Relaxed structures from a DFT study of (3-aminopropyl)triethoxysilane adsorbed on amorphous Si3N4 with 4.3 NH2 and 4.3 NH per nm²

They can include metastable forms and reference structures, such as a clean host or a free molecule. Learned potentials proposed many of the starting structures, and made any amorphous part.

A slab (H56N92Si62), relaxed in r2SCAN+rVV10 with the first 78 atoms held:
210
Lattice="14.8504 0 0 -0.2059 15.6823 0 0 0 26" pbc="T T F"
H 13.02 4.703 5
H 5.492 12.544 5
H 11.577 2.737 5.169
H 2.224 5.796 5.18
H 4.048 10.578 5.169
H 9.546 13.637 5.18
H 4.895 0.087 5.398
H 6.408 2.757 5.417
H 12.217 7.928 5.398
H 13.73 10.598 5.417
H 0.223 4.558 5.589
H 7.545 12.399 5.589
H 4.157 3.87 5.727
H 11.479 11.711 5.727
H 0.017 7.137 5.786
H 7.34 14.978 5.786
Si 12.192 3.86 5.898
Si 4.664 11.701 5.898
H 9.923 7.277 6.009
H 2.395 15.118 6.009
H 13.265 0.943 6.179
H 5.737 8.784 6.179
N 12.342 7.451 6.282
N 4.814 15.292 6.282
H 1.965 1.413 6.474
N 8.97 2.868 6.483
N 0.587 4.529 6.536
Si 2.178 5.07 6.478
H 9.287 9.254 6.474
N 1.441 10.709 6.483
N 7.909 12.37 6.536
Si 9.501 12.911 6.478
N 3.631 4.099 6.553
H 8.647 6.42 6.608
H 5.314 6.986 6.606
N 10.953 11.94 6.553
H 1.118 14.262 6.608
H 12.636 14.827 6.606
Si 7.124 2.7 6.714
N 10.98 4.927 6.706
Si 14.446 10.541 6.714
N 3.452 12.768 6.706
N 5.484 6.014 6.828
N 12.807 13.855 6.828
Si 10.975 6.671 6.867
Si 13.918 7.426 6.882
Si 3.447 14.512 6.867
Si 6.389 15.267 6.882
N 8.33 5.551 7.019
N 0.802 13.392 7.019
N 13.073 3.293 7.276
N 5.545 11.134 7.276
N 2.119 1.667 7.433
Si 9.514 4.366 7.401
N 9.441 9.508 7.433
Si 1.986 12.207 7.401
N 6.909 1.189 7.522
Si 13.011 1.568 7.501
N 14.232 9.03 7.522
Si 5.483 9.409 7.501
Si 4.238 5.205 7.707
Si 11.56 13.046 7.707
Si 14.318 4.451 7.774
Si 6.811 5.541 7.783
N 2.79 6.118 7.84
Si 6.79 12.292 7.774
Si 14.133 13.382 7.783
N 10.112 13.959 7.84
Si 9.845 1.893 7.914
N 6.641 3.792 7.904
Si 2.317 9.735 7.914
N 13.963 11.633 7.904
N 11.346 1.037 7.985
N 3.818 8.878 7.985
N 14.023 6.166 8.137
N 6.495 14.007 8.137
N 10.729 7.092 8.543
N 3.201 14.934 8.543
Si 3.162 1.044 8.632
N 14.379 1.137 8.568
Si 0.948 2.159 8.616
N 6.871 8.948 8.571
Si 10.463 8.86 8.626
Si 8.272 10.007 8.62
N 9.869 3.398 8.787
Si 2.971 7.55 8.783
N 2.345 11.225 8.782
Si 10.207 15.389 8.837
N 9.014 0.72 8.881
N 1.545 8.53 8.941
N 0.448 3.767 9.01
N 11.957 9.505 8.988
Si 12.874 10.919 9.032
N 7.759 11.61 8.995
N 4.622 1.762 9.063
Si 5.553 3.203 9.117
Si 7.375 1.161 9.235
Si -0.118 8.894 9.209
N 4.524 4.581 9.289
N 12 12.353 9.338
N 13.748 14.194 9.321
N 6.455 6.286 9.417
N 2.101 1.781 9.821
Si 13.83 6.306 9.838
N 9.464 9.673 9.812
Si 6.291 14.226 9.823
Si 7.076 7.796 9.944
Si 14.316 15.673 9.912
Si 11.022 6.233 10.115
N 14.128 10.285 10.075
Si 3.504 14.107 10.102
N 6.8 2.599 10.169
N 3.975 7.393 10.19
N 6.368 0.159 10.261
N 12.525 5.297 10.273
Si 4.991 5.912 10.298
N 13.724 7.92 10.259
N 5.007 13.206 10.294
Si 2.701 11.243 10.439
N 10.832 15.195 10.449
Si 10.185 3.364 10.451
Si 13.047 13.17 10.51
N 0.425 5.9 10.636
Si 12.288 8.837 10.596
Si 8.044 12.196 10.602
N 7.742 13.837 10.569
Si 4.929 1.034 10.667
Si 0.675 4.25 10.662
N 8.475 7.222 10.743
N 2.453 12.914 10.738
N 0.884 15.068 10.659
N 11.724 2.624 10.815
N 9.986 5.039 10.834
N 4.247 10.521 10.809
N 11.121 7.664 11.131
Si 4.554 8.812 11.172
Si 10.042 10.509 11.237
N 9.654 12.172 11.197
N 3.532 15.512 11.163
N 13.675 0.685 11.272
Si 11.928 0.913 11.268
Si 2.619 2.426 11.332
N 6.282 8.61 11.279
N 9.132 2.452 11.435
Si 12.724 3.94 11.402
N 2.215 4.069 11.418
Si 5.247 11.854 11.41
N 14.481 12.522 11.371
Si 0.993 13.528 11.419
H 7.896 14.318 11.449
H 0.561 6.436 11.48
N 11.697 10.18 11.549
N 1.598 10.488 11.512
Si -0.06 10.845 11.527
Si 10.437 13.757 11.532
N 14.375 3.38 11.604
N 6.91 11.339 11.6
Si 7.537 2.936 11.704
Si 8.646 5.743 11.672
N 4.283 2.235 11.753
H 4.744 3.136 11.852
N 4.744 5.46 11.927
Si 9.541 7.98 11.882
N 12.087 13.491 11.891
Si 1.915 15.659 11.91
N 7.465 4.608 12.072
Si 3.149 5.261 12.147
H 1.981 9.797 12.147
H 9.602 1.975 12.201
Si 7.235 9.758 12.243
Si 14.647 1.79 12.258
N 9.003 9.574 12.328
N 1.558 1.531 12.382
H 6.57 4.984 12.394
H 12.115 10.396 12.447
N 3.828 8.57 12.742
H 12.415 13.029 12.727
N 9.482 14.28 12.85
N 11.327 0.895 12.898
N 1.479 14.321 12.909
H 6.764 1.085 12.968
N 12.321 4.534 12.966
N 9.193 6.725 13.006
N 14.11 10.217 12.999
N 4.788 12.424 12.965
H 3.89 12.879 13.045
N 6.968 2.07 13.07
H 11.411 4.955 13.09
H 4.232 7.717 13.127
H 14.162 9.214 13.133
H 9.435 15.233 13.172
N 2.239 6.052 13.306
H 11.532 0.049 13.416
H 11.721 1.668 13.424
H 4.127 9.32 13.361
H 8.903 13.63 13.355
H 1.327 5.713 13.572
H 2.438 7 13.592
H 2.044 13.915 13.639
H 6.27 2.491 13.663
H 12.561 3.94 13.748
H 4.963 11.809 13.748
H 9.741 6.427 13.797
N 6.532 9.688 13.825
H 14.456 10.666 13.837
N 14.002 1.758 13.865
H 13.823 0.823 14.208
H 6.469 8.745 14.193
H 14.618 2.212 14.53
H 7.031 10.248 14.506

The free adsorbate (C9H23NO3Si), relaxed in r2SCAN+rVV10:
37
C9H23NO3Si
N 1.012 -3.241 -1.587
C 0.972 -3.03 -0.136
C 2.038 -2.03 0.291
C 1.886 -0.642 -0.342
Si 0.375 0.299 0.166
O -1.044 -0.285 -0.416
C -1.303 -0.578 -1.789
C -1.699 0.661 -2.564
O 0.218 0.225 1.788
C -0.992 0.255 2.538
C -0.73 -0.299 3.919
O 0.624 1.835 -0.35
C -0.263 2.9 -0.024
C 0.057 4.097 -0.887
H 1.89 -3.678 -1.844
H 0.28 -3.882 -1.869
H -0.02 -2.639 0.113
H 1.106 -3.956 0.441
H 2.013 -1.945 1.38
H 3.022 -2.445 0.036
H 1.904 -0.726 -1.433
H 2.743 -0.016 -0.075
H -0.429 -1.062 -2.237
H -2.118 -1.307 -1.8
H -0.883 1.385 -2.582
H -2.573 1.134 -2.113
H -1.946 0.397 -3.595
H -1.76 -0.33 2.022
H -1.352 1.289 2.604
H 0.038 0.286 4.427
H -0.388 -1.333 3.856
H -1.642 -0.271 4.519
H -1.303 2.584 -0.179
H -0.147 3.151 1.037
H 1.092 4.406 -0.738
H -0.597 4.935 -0.637
H -0.079 3.856 -1.942
